Relaxed structures: amorphous Zr52Al37Sc11 oxide

A learned potential made each cell by melting and quenching, and DFT then relaxed it at 0 K.

A cell of the glass, with its volume free (Al14O65Sc4Zr19), relaxed in r2SCAN+rVV10:
102
Lattice="10.5394 0 0 0 10.5394 0 0 0 10.5394" pbc="T T T"
O 3.347 1.61 0.04
O 10.06 6.496 0.149
Al 8.655 5.313 0.192
O 4.67 4.072 0.347
O 2.877 6.275 0.27
O 7.168 4.141 0.362
O 8.415 1.715 0.493
Zr 0.97 10.53 0.52
Zr 3.971 9.857 0.74
Zr 2.819 3.33 0.91
O 5.786 0.155 0.957
Sc 9.318 8.505 1.13
O 1.172 8.398 1.154
O 0.867 2.156 1.272
O 9.445 3.979 1.302
Zr 1.243 6.414 1.311
Zr 5.827 5.399 1.588
Al 7.908 2.962 1.687
O 7.804 6.177 1.849
O 4.558 8.421 2.012
O 2.484 10.334 2.009
O 10.387 10.122 2.202
O 1.509 4.577 2.268
O 8.132 9.431 2.45
O 10.215 7.261 2.699
O 6.468 3.503 2.802
O 3.445 3.163 2.862
Sc 6.271 9.476 2.941
Zr 0.09 3.151 2.984
O 4.479 5.745 2.954
O 2.298 6.943 3.147
O 8.671 2.244 3.241
Zr 1.317 8.845 3.231
Al 8.874 6.366 3.299
O 4.99 0.42 3.57
Al 4.074 7.516 3.616
Zr 9.232 0.108 3.906
Zr 4.918 2.377 3.945
O 9.292 4.758 3.927
O 0.481 1.403 4.045
Zr 2.828 4.945 4.16
O 5.758 7.925 4.161
O 3.076 8.995 4.362
O 1.105 3.773 4.705
O 8.326 7.25 4.74
O 10.399 9.133 4.73
O 7.438 10.15 4.708
Zr 7.732 3.741 4.869
Al 4.019 10.339 4.949
O 3.239 1.381 5.207
O 4.346 3.877 5.169
O 3.804 6.546 5.288
O 6.53 5.309 5.373
Al 6.674 7.115 5.396
O 6.535 2.195 5.461
O 0.652 6.771 5.537
Zr 1.378 1.863 5.795
Al 9.67 7.776 5.817
O 9.303 0.777 6.013
O 5.303 10.207 6.125
Sc 0.095 4.875 6.314
O 2.507 4.941 6.418
Zr 7.221 0.504 6.481
O 8.734 3.863 6.541
Zr 4.787 5.093 6.759
Zr 2.265 7.066 6.792
O 1.313 0.322 7.072
O 9.234 6.241 7.053
O 6.151 7.295 7.078
O 3.371 8.75 7.119
O 8.983 8.724 7.24
O 0.892 3.177 7.35
Al 4.826 9.551 7.701
Al 8.178 5.006 7.902
O 1.002 8.479 7.863
Zr 9.992 10.387 7.887
O 6.398 4.544 8.107
O 1.037 5.838 8.114
Al 2.317 9.803 8.108
O 3.794 0.397 8.181
O 3.751 3.454 8.227
Al 2.096 4.292 8.176
O 3.743 6.197 8.182
O 8.348 0.944 8.34
O 6.484 9.868 8.267
Sc 10.138 7.244 8.72
Al 4.101 1.874 8.977
Zr 6.716 7.828 9.044
O 9.139 4.223 9.211
O 5.853 2.005 9.314
O 8.076 6.37 9.272
O 0.383 1.122 9.386
O 4.682 8.545 9.437
Al 5.955 3.74 9.641
Al 4.07 6.877 9.758
O 1.542 3.914 9.908
O 10.05 9.349 9.891
O 2.389 9.687 9.88
Zr 7.208 0.421 10.046
Zr 10.294 2.847 10.061
O 5.683 6.458 10.364
O 7.615 8.934 10.428

A cell of the glass, with its volume free (Al14O65Sc4Zr19), relaxed in r2SCAN+rVV10:
102
Lattice="10.7726 0 0 0 10.7726 0 0 0 10.7726" pbc="T T T"
O 7.894 7.089 0.115
Al 1.601 6.51 0.249
O 5.3 8.006 0.236
O 4.594 2.675 0.268
O 9.315 0.417 0.507
O 9.692 4.188 0.501
Zr 3.32 9.166 0.483
Al 6.344 6.462 0.82
O 1.021 1.828 0.881
Zr 6.371 3.252 0.868
Al 0.189 0.289 1.074
Zr 3.151 1.659 1.117
O 1.406 9.794 1.177
O 0.921 5.374 1.33
O 2.768 7.392 1.285
Al 6.281 10.624 1.324
Zr 9.515 6.16 1.377
O 7.409 4.933 1.603
O 4.517 10.617 1.59
O 6.797 1.474 1.881
Zr 0.494 3.542 1.938
O 2.635 3.455 2.104
O 7.481 9.779 2.329
O 5.764 6.683 2.515
O 10.478 7.641 2.521
O 10.453 0.03 2.791
Zr 8.601 0.854 2.855
O 9.429 2.653 2.896
O 5.327 3.926 2.994
O 8.255 6.748 3.146
Sc 3.923 7.305 3.124
Sc 0.794 9.161 3.077
O 3.17 1.122 3.173
O 10.106 5.097 3.193
O 5.21 8.986 3.371
O 2.787 9.1 3.376
Al 4.077 10.345 3.38
Al 3.613 3.969 3.486
Zr 6.877 5.116 3.617
Zr 7.046 8.336 3.752
O 3.098 5.6 3.88
O 0.907 2.669 3.964
Zr 9.973 6.93 4.497
Zr 9.981 3.752 4.734
O 7.998 0.635 4.762
O 7.705 3.648 4.821
O 1.155 7.634 4.816
O 8.917 8.662 4.863
Zr 2.111 1.445 4.954
O 6.514 6.515 5.113
O 3.46 3.237 5.17
O 1.292 10.278 5.245
O 3.919 10.508 5.183
Al 2.227 6.239 5.309
O 3.766 7.574 5.299
Al 2.678 9.032 5.304
O 0.879 4.906 5.51
O 9.139 5.555 5.694
O 6.587 9.255 5.673
Al 8.271 10.04 5.952
O 9.741 2.378 6.194
O 5.617 2.118 6.309
Zr 7.682 2.206 6.313
Sc 5.517 7.595 6.547
Al 4.556 3.464 6.572
Zr 5.253 0.103 6.739
O 1.363 2.11 6.737
O 9.837 10.485 6.65
Al 0.537 9.465 6.933
Sc 7.608 5.432 7.024
O 2.281 8.797 7.05
O 5.469 4.91 7.111
O 2.473 6.024 7.064
Al 10.646 1.208 7.35
Zr 1.582 4.096 7.324
O 7.386 0.401 7.36
O 10.546 7.957 7.502
O 3.67 0.611 7.692
O 7.774 3.547 7.754
O 7.196 7.268 7.891
O 3.484 3.598 8.004
O 5.354 9.304 7.966
Al 2.728 7.437 8.204
O 0.911 10.72 8.207
O 4.524 7.087 8.313
O 8.951 5.557 8.629
O 9.654 1.711 8.734
Al 2.569 10.503 8.707
O 0.384 3.954 8.768
Zr 4.376 5.214 8.968
Zr 9.413 7.462 9.004
O 8.433 9.27 9.195
Zr 9.237 3.687 9.367
Zr 6.446 8.539 9.418
O 2.673 8.781 9.427
Zr 8.247 0.521 9.591
O 2.544 6.069 9.583
O 7.579 2.502 10.218
O 2.994 0.322 10.329
O 6.468 10.473 10.367
O 5.641 5.168 10.524
O 10.723 7.113 10.526

A cell of the glass, with its volume free (Al12O62Sc4Zr19), relaxed in r2SCAN+rVV10:
97
Lattice="10.6196 0 0 0 10.6196 0 0 0 10.6196" pbc="T T T"
Zr 0.833 0.923 0.349
Zr 3.598 7.776 0.422
O 9.159 0.209 0.468
O 9.953 8.152 0.698
Al 5.31 10.199 0.711
Zr 3.827 2.7 0.822
O 8.029 3.001 0.76
O 1.593 7.02 0.808
Zr 8.129 9.167 0.79
Al 9.8 3.343 0.851
O 7.71 6.743 1.027
O 10.424 4.895 1.191
O 3.592 9.707 1.205
O 5.262 4.61 1.277
O 5.102 1.215 1.41
Al 1.388 5.442 1.63
O 2.484 4.071 1.683
O 2.407 1.523 1.809
O 0.742 10.106 1.923
O 10.514 2.189 2.033
O 6.472 9.678 1.998
O 3.995 6.925 2.264
Al 7.486 2.946 2.459
Al 8.17 5.995 2.533
Al 5.188 5.718 2.629
Zr 0.276 8.022 2.607
O 9.024 9.36 2.76
Zr 2.66 10.408 2.903
O 8 1.369 3.073
O 8.407 4.299 3.146
O 5.88 2.811 3.17
Sc 1.547 2.856 3.175
Sc 9.889 0.555 3.258
O 1.379 6.122 3.261
Zr 6.102 0.57 3.402
O 6.659 6.365 3.387
O 9.305 6.935 3.417
O 2.162 8.552 3.418
O 1.204 0.851 4.078
O 4.24 10.52 4.145
O 4.514 5.262 4.218
Zr 2.998 6.92 4.356
O 3.132 2.66 4.471
Zr 8.557 8.66 4.62
O 0.029 8.474 4.79
O 0.607 3.402 4.884
O 6.753 9.736 4.894
Zr 4.959 3.279 4.959
O 4.749 7.866 5.044
Zr 9.063 4.196 5.229
O 9.165 10.502 5.237
O 6.037 1.467 5.37
O 6.793 4.443 5.499
Zr 6.122 6.487 5.474
O 8.813 2.44 5.8
Sc 1.876 1.569 5.853
O 10.602 5.466 5.941
O 2.696 5.708 6.04
O 8.008 7.24 6.04
Al 1.448 4.476 6.104
O 2.553 8.329 6.199
Al 0.953 9.013 6.154
Zr 4.793 9.85 6.155
Zr 7.735 0.823 6.382
O 0.902 0.057 6.76
O 3.559 0.763 6.851
O 4.855 3.292 6.965
O 1.97 3.153 7.174
O 8.518 4.864 7.218
O 5.277 5.912 7.191
Zr 9.714 6.527 7.335
O 6.375 10.281 7.46
Zr 6.592 4.191 7.638
O 10.395 8.568 7.555
O 4.812 8.476 7.732
Zr 3.317 6.965 7.771
O 8.947 0.474 8.149
Al 10.454 10.294 8.076
Sc 3.525 2.361 8.186
O 7.219 2.363 8.186
O 1.195 6.467 8.161
Al 6.168 9.149 8.843
O 9.547 6.4 9.319
O 2.574 8.256 9.311
O 6.796 5.296 9.435
O 7.635 8.243 9.393
O 4.665 3.415 9.646
O 0.619 10.028 9.609
O 4.059 6.196 9.731
Zr 0.616 7.805 9.695
Zr 8.152 1.494 9.778
Al 7.918 6.571 9.943
O 2.615 1.797 9.986
O 6.698 0.019 10.125
O 10.211 2.339 10.052
Al 5.235 4.999 10.196
O 5.258 8.698 10.327

A cell of the glass, with its volume free (Al14O65Sc4Zr19), relaxed in r2SCAN+rVV10:
102
Lattice="10.6217 0 0 0 10.6217 0 0 0 10.6217" pbc="T T T"
O 7.579 5.194 0.086
Al 1.843 6.55 0.113
Al 3.429 9.475 0.188
O 10.128 3.581 0.41
O 5.817 0.311 0.507
O 7.63 2.387 0.491
O 8.705 8.722 0.5
O 0.643 1.449 0.854
O 0.37 6.389 1.064
O 6.213 7.121 1.14
Sc 6.716 9.113 1.132
O 3.032 0.25 1.186
Zr 3.732 4.165 1.283
O 4.463 8.87 1.483
O 5.16 2.591 1.607
Al 7.087 5.646 1.727
O 1.649 3.73 1.752
O 2.848 6.118 1.804
Al 1.471 0.368 1.923
Al 0.078 2.703 2.12
Sc 9.969 7.942 2.109
Al 7.743 2.345 2.231
Zr 4.841 0.526 2.349
O 5.34 5.208 2.338
O 0.48 9.626 2.289
Al 1.037 5.372 2.406
O 9.275 1.744 2.707
O 8.424 6.427 2.654
Zr 4.484 7.183 2.731
O 7.525 4.055 2.8
O 6.239 9.867 3.017
O 8.698 9.154 3.149
O 10.331 4.201 3.234
O 1.126 1.57 3.296
O 3.629 3.233 3.354
O 6.559 1.755 3.46
Al 8.808 5.033 3.597
O 0.703 6.625 3.653
Sc 9.926 0.057 3.752
Zr 5.517 3.658 3.824
O 3.446 0.467 3.889
O 5.911 7.492 4.143
O 3.112 8.144 4.106
O 3.982 5.846 4.466
Zr 2.393 2.321 4.704
O 1.816 4.387 4.715
Zr 7.395 8.92 4.691
O 0.863 10.009 4.967
Zr 2.108 6.451 5.11
O 8.331 0.227 5.168
Al 6.65 1.144 5.174
Al 0.096 4.287 5.274
O 9.012 5.009 5.321
Zr 2.835 9.723 5.283
O 5.144 2.328 5.401
O 6.196 4.756 5.409
O 9.362 8.229 5.525
O 5.981 10.235 5.819
O 0.453 2.636 5.884
Zr 5.222 6.567 5.979
O 7.049 7.563 6.344
O 2.76 0.998 6.382
O 7.444 2.13 6.428
O 0.479 5.748 6.396
Al 0.012 9.2 6.421
O 1.677 8.385 6.585
Zr 8.891 6.661 6.798
O 4.327 8.584 6.849
O 3.285 6.239 6.949
Zr 5.951 3.43 7.019
O 10.272 0.228 7.082
Al 8.617 0.941 7.085
Al 0.341 1.909 7.548
O 3.985 3.284 7.627
O 5.685 5.463 7.788
O 10.013 8.183 7.896
Zr 5.712 9.808 7.888
O 7.76 10.289 8.02
Al 0.545 5.257 8.077
Zr 3.329 1.413 8.29
O 9.351 2.206 8.279
O 1.134 3.635 8.315
O 9.452 5.106 8.305
Zr 2.814 7.967 8.294
O 5.398 1.135 8.392
O 7.892 6.961 8.635
Sc 3.641 4.996 8.667
O 6.856 3.263 8.83
O 1.418 1.269 8.85
O 1.495 6.453 8.9
O 3.707 9.896 9.036
Zr 8.562 8.767 9.161
O 4.198 6.912 9.382
O 6.372 8.676 9.532
Zr 8.691 3.707 9.648
Zr 6.197 6.402 9.664
O 3.462 2.41 10.177
Zr 5.778 2.262 10.267
Zr 1.367 2.896 10.269
O 5.016 4.53 10.276
O 2.438 4.81 10.337
O 2.204 8.292 10.399

A cell of the glass, with its volume free (Al14O65Sc4Zr19), relaxed in r2SCAN+rVV10:
102
Lattice="10.6402 0 0 0 10.6402 0 0 0 10.6402" pbc="T T T"
O 5.261 1.538 0.293
O 5.683 9.685 0.43
O 5.743 7.006 0.729
Al 3.862 4.521 0.917
Zr 1.792 1.602 1.029
O 3.085 7.268 0.973
O 5.591 4.214 1.091
Al 6.942 8.445 1.092
Zr 1.914 8.946 1.127
O 10.492 2.377 1.219
O 7.566 1.614 1.263
O 2.585 3.407 1.279
O 10.447 8.375 1.348
O 3.182 10.589 1.271
O 10.138 5.451 1.421
Al 6.944 5.666 1.377
Zr 9.272 0.534 1.727
O 7.985 7.104 1.835
Zr 5.983 0.455 1.895
O 7.736 9.855 2.21
O 0.69 0.049 2.252
O 7.694 4.174 2.379
Zr 9.66 3.765 2.567
O 3.628 5.118 2.569
Zr 9.732 7.146 2.804
Zr 4.251 7.181 2.759
O 5.971 6 3.003
O 2.494 8.382 3.005
O 5.555 8.785 2.974
O 5.167 2.007 3.065
O 2.256 1.886 3.186
Al 2.521 3.737 3.155
O 9.161 1.865 3.434
Zr 5.691 4.086 3.35
O 0.907 4.17 3.658
Al 1.254 0.552 3.856
O 9.468 5.318 4.14
O 8.447 7.776 4.395
O 0.261 8.062 4.379
O 3.789 3.659 4.538
Zr 3.922 1.404 4.648
O 2.631 10.395 4.619
Zr 6.692 8.884 4.706
O 3.667 6.991 4.759
O 5.547 0.125 4.886
O 6.778 4.28 4.997
Zr 2.209 8.372 4.999
O 0.127 0.391 5.226
Sc 8.88 1.392 5.331
Al 0.227 4.635 5.269
O 6.25 6.981 5.437
O 8.167 10.174 5.511
Zr 8.022 5.947 5.601
O 2.137 2.298 5.772
O 10.21 3.046 5.923
Sc 9.678 8.804 5.97
Al 2.997 3.858 6.233
O 1.696 5.08 6.247
Al 0.761 1.483 6.532
O 4.657 2.062 6.465
O 7.416 2.034 6.6
O 9.953 5.507 6.591
Sc 4.683 7.143 6.634
O 3.39 8.726 6.685
O 6.045 9.076 6.744
Sc 6.153 3.611 6.773
O 8.411 7.528 6.933
O 0.818 8.096 6.92
Zr 6.01 0.475 6.981
O 4.425 4.955 6.959
O 7.693 4.721 7.359
O 1.87 0.478 7.543
O 9.973 1.427 7.638
Zr 9.242 3.501 7.802
Zr 0.729 6.218 7.944
O 2.862 3.282 8.039
Al 3.149 1.549 8.206
Zr 2.103 9.19 8.208
Zr 7.409 8.542 8.327
O 9.436 9.44 8.264
O 4.552 0.475 8.461
O 2.562 6.964 8.545
O 5.686 7.237 8.498
O 7.266 10.631 8.507
Al 4.169 4.292 8.599
Al 8.962 0.542 8.839
O 5.636 3.378 8.838
O 10.438 4.536 9.084
O 8.359 2.353 9.289
O 10.156 6.981 9.511
O 3.48 9.166 9.759
O 2.689 1.319 9.913
Zr 4.269 7.293 9.919
O 0.973 9.184 9.914
O 3.809 5.218 9.991
Al 9.856 8.759 10.071
Al 4.264 0.128 10.281
O 8.018 8.426 10.273
Al 9.568 5.521 10.364
O 9.536 0.031 10.471
Zr 6.807 2.954 10.481
O 7.872 4.963 10.533

A cell of the glass, with its volume free (Al14O65Sc4Zr19), relaxed in r2SCAN+rVV10:
102
Lattice="10.5973 0 0 0 10.5973 0 0 0 10.5973" pbc="T T T"
Al 5.177 6.606 0.215
O 1.936 7.319 0.176
Zr 10.39 7.986 0.254
O 6.93 10.586 0.272
Al 7.773 6.042 0.447
O 9.239 1.661 0.567
Al 2.801 3.571 0.799
Al 8.748 10.579 0.829
O 1.17 2.475 0.86
Zr 4.922 1.207 0.965
O 8.594 4.393 1.215
O 4.611 8.1 1.163
O 6.499 2.514 1.298
Sc 6.784 8.665 1.403
O 6.165 5.65 1.489
O 10.319 9.692 1.575
O 3.332 10.317 1.564
Sc 1.408 0.375 1.7
O 8.488 7.353 1.722
Al 2.042 6.483 1.816
O 0.323 6.751 1.965
O 3.631 2.497 2.136
O 2.678 4.855 2.096
Zr 10.012 2.92 2.196
Sc 6.98 4.149 2.534
O 8.15 10.262 2.506
O 5.536 0.112 2.633
O 0.088 1.333 3.07
O 2.783 7.41 3.121
Zr 4.135 9.057 3.18
O 8.337 2.598 3.262
O 6.029 8.205 3.28
Zr 9.454 6.443 3.36
O 10.405 4.446 3.482
O 1.45 9.804 3.457
Zr 7.033 1.088 3.592
Zr 3.84 3.773 3.694
Zr 9.967 9.944 3.709
O 7.62 5.618 3.791
O 5.88 3.133 3.957
O 4.719 5.566 4.246
Al 6.157 6.669 4.155
O 9.634 8.092 4.449
O 3.63 10.352 4.641
O 8.383 0.168 5.02
Al 0.606 4.412 5.027
O 2.375 4.476 5.055
Zr 2.779 6.667 5.09
O 3.761 2.383 5.182
Al 1.926 10.099 5.192
O 0.454 6.129 5.261
O 4.318 7.959 5.262
O 6.051 0.886 5.377
O 0.258 0.085 5.515
O 7.006 7.314 5.55
O 1.643 8.415 5.87
Al 4.327 0.71 6.003
Zr 6.113 3.054 6.032
O 0.432 3.01 6.071
Zr 9.594 1.47 6.322
Zr 6.976 9.353 6.256
O 7.987 2.666 6.359
O 2.537 0.65 6.646
Zr 10.489 7.571 6.688
Zr 2.502 2.78 6.85
O 8.842 8.748 6.887
O 5.096 10.017 7.037
O 6.084 4.809 7.092
Al 7.068 6.344 7.067
O 3.105 6.52 7.084
O 8.782 6.025 7.339
O 4.73 2.257 7.361
Zr 4.288 8.18 7.419
O 6.249 7.791 7.735
O 3.266 4.217 8.016
O 7.449 10.322 8.044
O 9.907 0.605 8.074
O 0.664 6.037 8.111
O 2.823 9.199 8.389
Al 9.1 9.621 8.434
Sc 1.351 10.555 8.382
O 1.505 2.073 8.54
O 0.119 8.668 8.525
Al 9.712 5.397 8.687
Zr 5.057 3.722 9.008
Zr 2.57 5.936 9.009
Al 6.276 0.259 9.192
O 6.456 2.064 9.226
O 9.736 3.678 9.235
O 4.167 7.373 9.378
O 6.961 4.682 9.725
Al 0.731 3.032 9.769
O 4.669 10.554 9.861
O 9.328 6.384 10.091
O 1.69 4.465 10.173
O 8.948 9.329 10.173
O 3.926 2.611 10.298
Zr 7.912 2.998 10.275
O 4.206 5.157 10.293
O 6.736 7.397 10.436
Zr 3.284 9.096 10.381
O 1.495 10.194 10.369
